Relaxed point defects in Na3NbSe4 (Fdd2)

Each is one defect in a periodic cell, named by the atoms that it adds and removes. Nearby atoms may have rearranged, and its site needn't be the most stable one. Unless it was free, the lattice is the bulk crystal's, which may come from another functional.

Nb in place of one Se atom (Na48Nb17Se63, charge +2, atomic moments summing to 2.4 μB), relaxed in r2SCAN+rVV10:
128
Lattice="14.0179 0 -4.0994 0 -14.7618 4.0994 0 0 -16.3977" pbc="T T T"
Se 12.327 -1.734 -18.381
Nb 10.486 -0.248 -18.034
Na 11.301 -4.145 -17.103
Na 7.614 -3.718 -16.529
Se 8.982 -1.102 -16.356
Na 0.278 -0.474 -16.063
Nb 10.439 -7.511 -15.978
Na 9.726 -11.672 -15.481
Se 9.548 -5.426 -15.125
Na 4.063 -3.74 -14.843
Na 6.994 -7.334 -14.521
Na 0.556 -3.74 -14.506
Se 12.385 -1.427 -14.378
Na 13.022 -11.017 -14.307
Se 11.876 -8.391 -14.252
Se 2.109 -6.299 -14.325
Se 7.305 -12.057 -14.048
Nb 13.724 -3.35 -13.882
Se 6.677 -2.677 -13.915
Se 2.031 -1.351 -13.534
Se 11.34 -12.898 -13.085
Na 10.2 -2.668 -12.796
Na 3.603 -8.285 -12.525
Na 10.317 -6.554 -12.481
Na 13.74 -14.664 -12.341
Se 8.288 -8.744 -12.282
Se 5.361 -5.953 -12.33
Se 12.563 -4.69 -12.256
Na 13.987 -7.185 -12.21
Se 4.803 -14.369 -12.093
Na 0.045 -7.482 -12.053
Nb 7.201 -10.851 -11.988
Nb 6.589 -3.948 -11.884
Nb 2.956 -12.377 -11.779
Se 0.09 -4.605 -11.788
Se 1.365 -10.262 -11.702
Se 13.847 -10.019 -11.705
Se 4.862 -10.577 -11.2
Se 8.773 -4.536 -10.986
Na 10.746 -10.062 -10.722
Na 3.228 -0.837 -10.706
Na 3.146 -4.742 -10.595
Na 10.575 -13.946 -10.411
Se 8.398 -12.043 -10.295
Se 12.42 -1.591 -10.304
Se 5.431 -2.669 -10.202
Na 7.086 -14.602 -10.051
Na 7.188 -7.093 -10.147
Na 6.916 -0.162 -10.133
Nb 3.562 -14.318 -9.988
Nb 10.557 -0.143 -9.856
Se 2.363 -7.495 -9.844
Se 11.647 -7.265 -9.843
Na 11.327 -4.139 -9.088
Se 12.14 -12.053 -8.764
Se 1.82 -2.64 -8.839
Na 2.549 -10.877 -8.57
Na 6.34 -10.998 -8.413
Na 7.665 -3.707 -8.356
Na 14.013 -0.119 -8.342
Se 8.57 -8.974 -8.242
Se 5.444 -5.764 -8.176
Se 9.113 -1.124 -8.187
Se 4.869 -13.539 -8.117
Se 9.286 -14.654 -7.795
Nb 10.453 -7.553 -7.771
Nb 3.583 -7.234 -7.782
Na 4.353 -3.175 -7.058
Se 4.437 -9.345 -6.937
Se 9.626 -5.44 -6.949
Na 9.772 -11.214 -6.713
Se 1.524 -13.253 -6.331
Na 7.034 -7.385 -6.253
Na 0.677 -3.644 -6.32
Na 13.357 -11.113 -6.188
Se 11.942 -8.515 -6.109
Se 2.089 -6.304 -6.136
Se 12.635 -1.375 -6.098
Se 7.078 -12.033 -5.711
Nb 0.209 -11.353 -5.655
Nb 13.812 -3.433 -5.73
Se 7.013 -2.729 -5.673
Na 3.994 -11.946 -4.938
Se 2.636 -1.936 -4.94
Se 11.425 -12.831 -4.841
Na 10.204 -2.775 -4.7
Na 3.62 -8.181 -4.323
Na 10.393 -6.554 -4.276
Se 8.681 -8.847 -4.206
Se 5.474 -5.982 -4.17
Na 0.032 -14.725 -4.102
Se 12.583 -4.73 -4.125
Se 1.444 -10.094 -4.013
Na 0.027 -7.537 -4.009
Na 13.928 -7.301 -3.962
Se 4.569 -14.756 -3.779
Se 9.342 -0.013 -3.75
Nb 7.368 -10.783 -3.697
Se 0.004 -4.639 -3.684
Nb 6.74 -4.007 -3.665
Se 5.229 -10.097 -2.793
Na 3.149 -4.681 -2.781
Se 8.868 -4.634 -2.694
Na 10.922 -10.11 -2.586
Na 10.663 -14.057 -2.261
Na 3.414 -0.936 -2.292
Na 7.07 -14.632 -2.079
Na 7.101 -7.374 -2.112
Na 6.977 -0.229 -2.054
Se 8.521 -12.112 -2.047
Se 5.557 -2.731 -2.008
Se 1.527 -13.132 -1.884
Nb 3.434 -14.57 -1.669
Se 2.266 -7.429 -1.687
Se 11.739 -7.272 -1.607
Na 2.729 -10.438 -1.205
Se 1.962 -2.934 -0.66
Se 12.153 -12.098 -0.586
Na 6.454 -10.988 -0.3
Se 5.419 -5.811 -0.086
Se 5.04 -13.738 -0.049
Se 8.601 -8.979 -0.029
Nb 3.54 -7.218 0.346
Se 0.248 -10.192 0.771
Se 4.412 -9.334 1.136
Na 4.464 -11.97 2.017
Se 1.733 -13.44 2.556
Nb 0.309 -11.448 2.792

Nb in place of one Se atom (Na48Nb17Se63, charge +4, atomic moments summing to 0.8 μB), relaxed in r2SCAN+rVV10:
128
Lattice="14.0179 0 -4.0994 0 -14.7618 4.0994 0 0 -16.3977" pbc="T T T"
Se 12.381 -1.716 -18.408
Nb 10.502 -0.253 -18.079
Na 11.334 -4.175 -17.171
Na 7.61 -3.762 -16.523
Se 8.937 -1.129 -16.478
Na 13.679 -0.046 -16.466
Nb 10.428 -7.509 -16.013
Na 9.677 -11.669 -15.446
Se 9.566 -5.428 -15.145
Na 6.984 -7.318 -14.554
Na 4.203 -3.894 -14.64
Na 0.6 -3.67 -14.492
Se 2.082 -6.293 -14.402
Se 12.382 -1.424 -14.361
Se 11.91 -8.367 -14.314
Na 12.934 -11.004 -14.17
Se 7.193 -12.227 -14.033
Nb 13.727 -3.343 -13.862
Se 6.867 -2.765 -13.874
Se 2.305 -1.477 -13.16
Se 11.283 -12.904 -13.073
Na 10.136 -2.722 -12.816
Na 3.563 -8.211 -12.615
Na 10.331 -6.589 -12.498
Se 8.308 -8.902 -12.358
Se 5.397 -5.988 -12.337
Se 12.513 -4.669 -12.272
Na 0.024 -7.44 -12.162
Na 13.973 -0.072 -12.183
Nb 7.166 -10.957 -12.027
Se 0.143 -4.595 -11.767
Nb 6.667 -4.008 -11.835
Nb 2.976 -12.241 -11.626
Se 13.627 -9.665 -11.594
Se 4.29 -14.356 -11.525
Se 1.261 -10.29 -11.524
Se 4.786 -10.533 -11.225
Se 8.82 -4.614 -10.896
Na 10.645 -10.069 -10.56
Na 3.175 -4.635 -10.613
Na 10.49 -14.059 -10.485
Na 3.303 -0.862 -10.367
Se 8.314 -12.138 -10.32
Se 12.38 -1.651 -10.295
Na 7.019 -14.737 -10.17
Na 7.257 -7.15 -10.188
Se 5.491 -2.707 -10.192
Na 7.029 -0.267 -10.08
Se 2.494 -7.453 -9.915
Nb 10.565 -0.137 -9.89
Se 11.63 -7.182 -9.823
Nb 3.232 -14.048 -9.249
Se 12.42 -12.315 -9.059
Na 11.356 -4.049 -8.832
Na 2.373 -10.223 -8.722
Se 1.796 -2.659 -8.734
Na 13.969 -0.138 -8.391
Na 6.42 -11.066 -8.315
Se 8.615 -9.012 -8.272
Na 0.086 -6.964 -8.347
Na 7.69 -3.667 -8.292
Se 5.547 -5.746 -8.213
Se 9.123 -1.085 -8.192
Se 5.216 -13.824 -7.965
Se 9.313 -14.666 -7.834
Nb 10.478 -7.557 -7.762
Nb 3.687 -7.186 -7.82
Se 1.709 -12.902 -7.39
Se 4.513 -9.312 -6.986
Se 9.608 -5.483 -6.875
Na 4.309 -3.571 -6.627
Na 13.37 -11.174 -6.459
Na 9.783 -10.952 -6.379
Na 7.083 -7.371 -6.257
Na 0.599 -3.675 -6.253
Se 12.477 -1.505 -6.301
Se 12.004 -8.585 -6.163
Se 2.156 -6.255 -6.211
Nb 0.326 -11.347 -6.01
Se 7.143 -12.095 -5.657
Nb 13.807 -3.424 -5.705
Se 6.995 -2.635 -5.593
Na 4.16 -11.894 -5.075
Se 2.563 -1.885 -4.966
Se 11.508 -12.827 -4.919
Na 10.135 -2.82 -4.763
Na 3.647 -8.163 -4.358
Se 1.605 -10.303 -4.275
Na 10.414 -6.568 -4.258
Se 8.694 -8.855 -4.209
Se 5.417 -5.91 -4.216
Na 0.082 -7.642 -4.135
Na 13.914 -7.281 -4.07
Se 12.586 -4.708 -4.09
Na 13.826 -0.28 -4.065
Se 4.527 -14.645 -3.803
Nb 7.372 -10.781 -3.671
Se 0.137 -4.74 -3.576
Nb 6.696 -3.965 -3.621
Se 5.225 -10.093 -2.809
Se 8.82 -4.651 -2.694
Na 3.157 -4.706 -2.553
Na 10.888 -10.084 -2.483
Na 3.376 -0.938 -2.35
Na 7.036 -0.37 -2.361
Na 10.668 -14.005 -2.347
Na 7.043 -14.578 -2.185
Na 7.072 -7.367 -2.154
Se 8.526 -12.089 -2.008
Se 1.477 -13.092 -1.854
Se 5.511 -2.714 -1.927
Nb 3.388 -14.531 -1.691
Se 2.253 -7.555 -1.743
Se 11.718 -7.272 -1.649
Na 2.74 -10.482 -1.201
Se 12.19 -12.172 -0.559
Se 1.876 -2.716 -0.569
Na 6.435 -10.981 -0.291
Se 5.37 -5.835 -0.151
Se 5.005 -13.725 -0.065
Se 8.585 -8.987 -0.03
Se 9.451 -14.753 0.266
Nb 3.512 -7.263 0.299
Se 0.25 -10.139 0.884
Se 4.427 -9.34 1.147
Na 4.34 -11.977 2.009
Se 1.845 -13.336 2.672
Nb 0.322 -11.411 2.869

Nb in place of one Na atom (Na47Nb17Se64, charge +4), relaxed in r2SCAN+rVV10:
128
Lattice="14.0179 0 -4.0994 0 -14.7618 4.0994 0 0 -16.3977" pbc="T T T"
Se 12.825 -1.632 -18.327
Nb 10.815 -0.289 -17.956
Na 11.391 -4.33 -17.403
Na 7.661 -3.878 -16.559
Se 9.354 -1.26 -16.365
Nb 10.441 -7.491 -16.03
Se 4.422 -0.06 -15.797
Na 9.65 -11.411 -15.423
Na 4.41 -3.329 -15.443
Se 9.691 -5.354 -15.183
Se 12.817 -1.296 -14.67
Na 13.251 -10.886 -14.533
Na 6.954 -7.414 -14.511
Na 0.822 -3.911 -14.526
Se 2.074 -6.47 -14.374
Se 11.893 -8.399 -14.332
Nb 13.886 -3.427 -13.956
Se 6.919 -2.675 -14.004
Se 7.166 -12.18 -13.931
Na 4.09 -11.917 -13.393
Na 9.904 -2.836 -13.181
Se 11.988 -13.121 -12.787
Se 2.027 -1.633 -12.787
Nb 14.014 -14.756 -12.508
Na 3.683 -8.254 -12.49
Na 10.311 -6.548 -12.509
Se 5.397 -5.925 -12.451
Se 8.523 -8.846 -12.405
Se 12.475 -4.529 -12.4
Na 0.059 -7.667 -12.312
Na 13.938 -7.098 -12.285
Se 1.523 -10.197 -12.17
Nb 6.657 -3.946 -11.964
Nb 7.315 -10.861 -11.915
Se 9.284 -0.096 -11.932
Se 13.878 -9.982 -11.802
Se 0.166 -4.772 -11.791
Se 5.139 -10.344 -11.002
Se 8.78 -4.562 -10.982
Na 3.303 -4.802 -10.651
Na 10.694 -9.874 -10.643
Se 5.462 -2.631 -10.354
Na 7.052 -7.27 -10.342
Se 12.481 -1.628 -10.298
Na 10.664 -13.974 -10.224
Se 8.495 -12.112 -10.24
Na 3.277 -0.793 -10.227
Se 1.218 -13.125 -10.122
Na 6.994 -0.184 -10.004
Na 6.889 -14.527 -9.901
Se 2.324 -7.525 -9.862
Se 11.701 -7.076 -9.875
Nb 10.572 -0.224 -9.897
Nb 3.226 -14.451 -9.7
Na 2.685 -10.461 -9.159
Se 12.037 -11.812 -8.782
Na 11.275 -3.895 -8.846
Se 1.933 -2.92 -8.748
Na 6.439 -10.928 -8.369
Na 7.544 -3.684 -8.385
Se 8.598 -8.851 -8.315
Se 5.429 -5.802 -8.264
Se 9.163 -1.17 -8.163
Se 4.646 -13.477 -8.054
Na 0.001 -0.015 -8.067
Nb 10.466 -7.413 -7.833
Nb 3.559 -7.246 -7.808
Se 4.391 -9.351 -6.959
Se 9.573 -5.351 -6.921
Na 9.779 -10.943 -6.581
Se 1.161 -13.461 -6.456
Na 4.256 -3.788 -6.465
Na 7.013 -7.349 -6.276
Na 13.4 -11.058 -6.247
Se 11.93 -8.437 -6.2
Na 0.585 -3.701 -6.213
Se 12.454 -1.444 -6.245
Se 2.083 -6.287 -6.148
Nb 0.108 -11.319 -5.759
Se 7.099 -12.05 -5.687
Nb 13.74 -3.365 -5.632
Se 6.947 -2.594 -5.589
Na 9.969 -2.918 -5.118
Se 11.412 -12.86 -4.994
Se 2.57 -1.896 -4.962
Na 4.115 -11.906 -4.924
Na 14.014 -14.758 -4.257
Na 3.654 -8.186 -4.307
Na 10.403 -6.564 -4.321
Se 1.51 -10.214 -4.199
Se 8.655 -8.847 -4.212
Se 5.372 -5.848 -4.188
Na 0.076 -7.573 -4.079
Na 13.925 -7.205 -4.092
Se 12.521 -4.592 -3.945
Se 4.65 -14.699 -3.779
Nb 7.366 -10.791 -3.658
Nb 6.688 -3.921 -3.61
Se 13.977 -10.09 -3.507
Se 0.031 -4.711 -3.479
Se 5.23 -10.124 -2.758
Se 8.834 -4.614 -2.762
Na 10.925 -10.109 -2.579
Na 3.1 -4.768 -2.478
Na 10.69 -13.924 -2.362
Na 3.397 -0.855 -2.351
Na 6.999 -7.399 -2.157
Na 7.145 -0.257 -2.165
Na 7.011 -14.52 -2.089
Se 1.52 -13.131 -2.1
Se 8.524 -12.084 -1.962
Se 5.584 -2.64 -1.872
Nb 3.421 -14.551 -1.705
Se 2.282 -7.669 -1.693
Se 11.693 -7.301 -1.688
Na 2.692 -10.86 -0.658
Se 12.214 -12.11 -0.572
Se 1.849 -2.679 -0.57
Na 6.38 -11.027 -0.178
Na 0.031 -0.01 -0.166
Se 8.545 -8.897 -0.066
Se 5.379 -5.905 -0.119
Se 4.889 -13.622 -0.021
Nb 3.539 -7.381 0.346
Se 9.695 -14.721 0.484
Se 4.426 -9.444 1.263
Se 1.604 -13.347 1.939
Nb 0.307 -11.423 2.544

Nb in place of one Na atom (Na47Nb17Se64, charge +3, atomic moments summing to 0.9 μB), relaxed in r2SCAN+rVV10:
128
Lattice="14.0179 0 -4.0994 0 -14.7618 4.0994 0 0 -16.3977" pbc="T T T"
Se 12.871 -1.686 -18.286
Nb 10.863 -0.33 -17.921
Na 11.389 -4.302 -17.38
Na 7.665 -3.857 -16.553
Se 9.354 -1.289 -16.351
Nb 10.44 -7.504 -16.026
Se 4.36 -0.028 -15.785
Na 9.662 -11.485 -15.389
Na 4.397 -3.273 -15.426
Se 9.668 -5.374 -15.185
Se 12.762 -1.26 -14.61
Na 13.258 -10.884 -14.533
Na 6.962 -7.416 -14.51
Na 0.818 -3.902 -14.534
Se 2.069 -6.461 -14.383
Se 11.908 -8.39 -14.331
Nb 13.861 -3.384 -13.97
Se 6.918 -2.676 -13.993
Se 7.136 -12.164 -13.927
Na 4.072 -11.92 -13.349
Na 9.932 -2.808 -13.191
Se 11.947 -13.096 -12.853
Se 2.071 -1.655 -12.838
Nb 14.01 -14.753 -12.513
Na 3.668 -8.234 -12.512
Na 10.331 -6.535 -12.515
Se 8.551 -8.845 -12.41
Se 5.398 -5.927 -12.448
Se 12.477 -4.518 -12.402
Na 0.058 -7.623 -12.303
Na 13.944 -7.089 -12.292
Se 1.512 -10.151 -12.212
Nb 6.662 -3.949 -11.958
Nb 7.315 -10.844 -11.915
Se 9.276 -0.077 -11.927
Se 13.916 -9.992 -11.802
Se 0.129 -4.74 -11.803
Se 5.149 -10.285 -11.005
Se 8.789 -4.564 -10.983
Na 3.279 -4.788 -10.671
Na 10.719 -9.901 -10.648
Na 7.047 -7.289 -10.354
Na 10.652 -13.97 -10.258
Se 5.471 -2.643 -10.337
Se 12.479 -1.598 -10.281
Se 8.476 -12.113 -10.24
Na 3.289 -0.794 -10.247
Se 1.179 -13.076 -10.082
Na 6.979 -0.18 -10.019
Na 6.848 -14.53 -9.918
Se 2.333 -7.521 -9.869
Se 11.697 -7.088 -9.878
Nb 10.561 -0.205 -9.891
Nb 3.182 -14.422 -9.663
Na 2.69 -10.477 -9.16
Na 11.278 -3.892 -8.866
Se 12.045 -11.829 -8.802
Se 1.926 -2.905 -8.772
Na 6.427 -10.948 -8.376
Na 7.559 -3.681 -8.391
Se 8.592 -8.852 -8.311
Se 5.439 -5.802 -8.267
Se 9.151 -1.157 -8.16
Na -0.001 -0.015 -8.086
Se 4.655 -13.457 -8.041
Nb 10.462 -7.415 -7.836
Nb 3.565 -7.241 -7.814
Se 4.398 -9.345 -6.963
Se 9.581 -5.348 -6.922
Na 9.779 -10.941 -6.581
Na 4.255 -3.774 -6.489
Se 1.217 -13.492 -6.396
Na 13.403 -11.082 -6.276
Na 7.013 -7.347 -6.273
Se 11.925 -8.445 -6.207
Se 2.088 -6.281 -6.156
Na 0.591 -3.675 -6.244
Se 12.46 -1.452 -6.232
Nb 0.131 -11.359 -5.773
Se 7.097 -12.045 -5.684
Nb 13.742 -3.389 -5.655
Se 6.955 -2.615 -5.597
Na 9.988 -2.907 -5.076
Se 11.39 -12.838 -4.98
Na 4.078 -11.93 -4.944
Se 2.593 -1.918 -4.946
Na 3.638 -8.2 -4.319
Na 10.404 -6.57 -4.324
Se 1.512 -10.228 -4.197
Se 8.65 -8.845 -4.202
Se 5.369 -5.856 -4.183
Na -0.001 -0.002 -4.239
Na 0.077 -7.603 -4.084
Na 13.932 -7.229 -4.094
Se 12.532 -4.636 -3.983
Se 4.657 -14.712 -3.771
Nb 7.362 -10.794 -3.654
Nb 6.69 -3.928 -3.61
Se 13.971 -10.107 -3.546
Se 0.028 -4.715 -3.519
Se 5.223 -10.13 -2.76
Se 8.834 -4.625 -2.758
Na 10.922 -10.112 -2.576
Na 3.096 -4.764 -2.494
Na 10.691 -13.929 -2.341
Na 3.393 -0.844 -2.331
Na 7.005 -14.534 -2.08
Se 1.518 -13.161 -2.078
Na 7.002 -7.4 -2.144
Na 7.203 -0.255 -2.121
Se 8.51 -12.095 -1.959
Se 5.595 -2.629 -1.883
Nb 3.427 -14.567 -1.697
Se 2.294 -7.657 -1.7
Se 11.686 -7.299 -1.688
Na 2.687 -10.865 -0.663
Se 12.202 -12.08 -0.587
Se 1.856 -2.715 -0.598
Na 6.371 -11.037 -0.178
Se 8.554 -8.929 -0.054
Se 5.382 -5.887 -0.108
Na 0.027 -0.012 -0.122
Se 4.892 -13.631 -0.015
Nb 3.543 -7.369 0.342
Se 9.745 -14.753 0.505
Se 4.423 -9.438 1.254
Se 1.595 -13.344 1.959
Nb 0.299 -11.407 2.53

One Na vacancy (Na95Nb32Se128, charge -1), relaxed in r2SCAN+rVV10:
255
Lattice="14.0179 0 12.2983 0 14.7618 12.2983 -14.0179 -14.7618 8.1988" pbc="T T T"
Na -0.01 0.005 0.021
Se -1.547 -1.594 2.054
Na -0.002 0.007 3.984
Se -0.014 4.624 4.574
Se -4.321 -5.428 5.329
Na 3.404 -0.808 5.943
Na -3.401 0.791 5.939
Na -7.005 -7.359 6.056
Se -1.565 -1.422 6.108
Se 1.561 1.413 6.106
Na 6.971 -0.129 6.313
Nb -0.278 -3.379 6.604
Nb 0.28 3.374 6.597
Se 1.858 -2.719 7.535
Se -1.86 2.723 7.523
Na 3.889 2.769 7.532
Na -3.91 -2.764 7.568
Na -3.61 -6.575 7.988
Se -5.434 -8.799 8.164
Se -8.577 -5.962 8.154
Na -0.019 0.004 8.219
Se -1.423 -4.7 8.258
Se 1.432 4.693 8.251
Na 0.052 7.253 8.349
Se 4.697 -0.034 8.588
Se -4.724 0.051 8.588
Nb -7.29 -4.002 8.654
Se 0.009 10.141 8.678
Na 4.367 -3.204 9.302
Na -4.368 3.183 9.291
Se -8.867 -10.101 9.569
Se -5.146 -4.664 9.593
Se 5.145 4.661 9.568
Na 10.627 0.807 10.036
Na 0.703 -3.615 10.108
Na -0.708 3.622 10.094
Se -12.462 -13.157 10.26
Na -7.007 -7.357 10.264
Se -8.486 -2.688 10.253
Se -1.583 -1.594 10.255
Se 1.547 1.592 10.25
Se 8.435 2.685 10.295
Se -2.081 6.266 10.277
Na 7.065 0.119 10.399
Se -2.314 -7.34 10.643
Nb -3.484 -0.171 10.649
Nb 3.452 0.179 10.648
Se 2.312 7.353 10.638
Se 7.023 -2.766 10.717
Nb -0.277 11.385 10.704
Na -11.384 -10.511 11.322
Na 2.632 4.201 11.344
Na -2.661 -4.195 11.351
Se 2.681 -1.956 11.481
Se -2.684 1.959 11.477
Na -7.729 -10.998 12.135
Na -6.328 -3.735 12.114
Na 6.288 3.757 12.129
Na -3.602 8.179 12.083
Na -0.014 -0.002 12.183
Se -9.091 -13.656 12.337
Se -5.462 -8.971 12.305
Se -8.553 -5.774 12.332
Se -4.965 -1.08 12.318
Se 4.923 1.111 12.316
Se 5.461 8.974 12.313
Na 0.058 -7.531 12.438
Se -1.428 10.065 12.359
Na -0.052 7.495 12.465
Nb -3.557 -7.561 12.704
Nb -10.46 -7.185 12.702
Nb 6.736 -4.011 12.744
Se 9.319 0.035 12.681
Nb 3.552 7.568 12.701
Se 0.001 -4.636 12.766
Se -0.016 4.612 12.767
Na -9.679 -3.087 13.28
Na -4.358 -11.579 13.376
Na 9.648 3.189 13.386
Se -9.69 -9.331 13.518
Se -4.34 -5.426 13.529
Se 4.326 5.431 13.524
Na 3.112 -4.623 13.691
Na -3.112 4.603 13.694
Na 3.413 -0.8 14.145
Na -3.404 0.798 14.13
Na -7.006 -7.376 14.236
Na 7.01 7.37 14.238
Na 0.711 11.143 14.207
Se -1.575 -1.423 14.297
Se 1.557 1.408 14.295
Se -2.092 -8.494 14.38
Se -11.937 -6.279 14.385
Se 5.585 -2.687 14.391
Se -5.568 2.689 14.414
Se 2.084 8.493 14.381
Na 6.952 -0.107 14.516
Na -6.968 0.134 14.539
Se 2.316 -7.417 14.73
Nb 10.566 -0.178 14.742
Se -2.31 7.405 14.738
Se -7.025 -11.994 14.815
Nb -0.285 -3.38 14.788
Se -6.996 -2.772 14.825
Se 6.996 2.784 14.804
Nb 0.278 3.367 14.797
Na -2.643 10.559 15.446
Se -2.689 -12.798 15.583
Se -11.332 -1.966 15.602
Se 11.346 1.956 15.575
Se 2.676 12.813 15.587
Na -3.896 -2.775 15.728
Se 1.857 -2.727 15.701
Se -1.861 2.715 15.726
Na 3.883 2.74 15.776
Na -10.403 -8.18 16.172
Na -3.608 -6.572 16.171
Na 7.718 -3.755 16.249
Na -7.716 3.743 16.247
Na 3.597 6.568 16.186
Na 10.424 8.186 16.176
Se -5.446 -8.792 16.355
Se -8.565 -5.974 16.372
Se 5.454 -5.783 16.4
Se 9.105 -1.111 16.415
Na -0.006 -0.01 16.421
Se -5.464 5.789 16.415
Se 8.579 5.98 16.353
Se 5.433 8.793 16.355
Na -0.047 -7.251 16.54
Se -1.429 -4.691 16.455
Se -9.087 1.114 16.484
Se 1.433 4.68 16.451
Na 0.052 7.247 16.554
Nb -6.732 -10.752 16.841
Nb 3.553 -7.201 16.796
Se -4.681 0.022 16.785
Se 4.694 -0.033 16.767
Nb 7.292 4.018 16.836
Nb -3.553 7.194 16.801
Se -0.015 -10.146 16.869
Nb -7.281 -4.011 16.852
Se 0.02 10.136 16.878
Nb 6.724 10.746 16.851
Na 4.401 -3.134 17.502
Na -4.37 3.175 17.49
Se 4.334 -9.334 17.627
Na -3.119 -10.154 17.774
Se -5.138 -4.661 17.777
Na -10.903 -4.598 17.77
Na 10.896 4.613 17.782
Se 5.155 4.669 17.77
Na 3.114 10.132 17.81
Se 8.859 10.086 17.781
Na -10.609 -0.81 18.247
Na 0.738 -3.594 18.296
Na -0.689 3.602 18.308
Na -7.007 -7.368 18.464
Se 2.074 -6.277 18.462
Se -8.429 -2.694 18.514
Se -1.54 -1.589 18.475
Se 1.516 1.543 18.453
Se 8.453 2.693 18.477
Se -2.088 6.262 18.474
Na 6.996 7.369 18.462
Se 5.575 12.07 18.505
Na -7.043 -0.135 18.594
Na 7.018 0.139 18.604
Se -2.32 -7.355 18.831
Se 2.317 7.335 18.838
Se 11.706 7.401 18.84
Nb 0.276 -11.382 18.899
Se 7.057 -2.752 18.92
Nb -3.452 -0.182 18.857
Nb 3.456 0.168 18.855
Se -7.007 2.758 18.928
Na 11.384 10.572 19.537
Na -2.634 -4.182 19.567
Na 2.664 4.061 19.632
Se 2.742 -1.978 19.675
Se -2.697 1.959 19.673
Se -1.864 -12.03 19.83
Se -12.158 -2.726 19.837
Na -10.121 2.767 19.831
Na 3.614 -8.162 20.281
Na -6.289 -3.753 20.343
Na 6.31 3.74 20.329
Na 7.72 11.008 20.344
Se -5.469 -8.98 20.491
Se -4.929 -1.11 20.529
Na 0.168 -0.164 20.467
Se 4.903 1.178 20.482
Se 8.56 5.784 20.503
Se 5.467 8.973 20.494
Se 9.105 13.645 20.533
Se 1.428 -10.057 20.55
Na 0.051 -7.488 20.659
Na -0.044 7.491 20.668
Nb -3.561 -7.573 20.891
Se -9.32 -0.033 20.898
Nb 10.466 7.193 20.9
Nb 3.561 7.562 20.897
Se 0.002 -4.608 20.971
Nb -6.722 4.007 20.951
Se -0.004 4.623 20.964
Na -9.643 -3.178 21.6
Se -4.343 -5.443 21.726
Se 4.359 5.438 21.732
Se 9.691 9.332 21.725
Na 3.075 -4.42 21.75
Na -3.09 4.605 21.896
Na -3.385 0.805 22.333
Na -0.701 -11.134 22.39
Na 7.007 7.366 22.438
Se -1.596 -1.425 22.521
Se 1.617 1.442 22.486
Se 12.457 13.346 22.511
Se -2.094 -8.504 22.568
Na 6.779 -0.109 22.629
Se -5.581 2.685 22.611
Se 2.096 8.5 22.573
Na -6.954 0.117 22.705
Se 2.329 -7.371 22.93
Nb -0.292 -3.375 23.017
Se -6.999 -2.771 23.025
Nb -10.562 0.186 22.959
Se 7.021 2.768 23.025
Nb 0.302 3.365 22.988
Na -3.89 -2.779 23.939
Se 1.823 -2.669 23.895
Se -1.842 2.698 23.918
Na 3.896 2.673 23.936
Na 10.123 11.992 23.924
Na 3.606 6.563 24.379
Na 0.123 -0.036 24.551
Se 8.578 5.973 24.569
Se 5.447 8.793 24.553
Na -0.035 -7.238 24.735
Se -1.441 -4.699 24.688
Se 1.446 4.685 24.659
Se -4.706 0.029 24.992
Se 4.701 -0.047 25.049
Nb 7.298 4.007 25.054
Se 5.154 4.647 25.975
Se 8.875 10.1 25.973
Na 0.726 -3.62 26.476
Na -0.697 3.609 26.47
Se -1.546 -1.577 26.645
Se 1.557 1.585 26.668
Na 6.997 7.373 26.669
Nb -3.453 -0.177 27.05
Nb 3.47 0.179 27.091
Na 2.645 4.187 27.727
Na 0.013 -0.006 28.58
Se 1.558 1.417 30.72
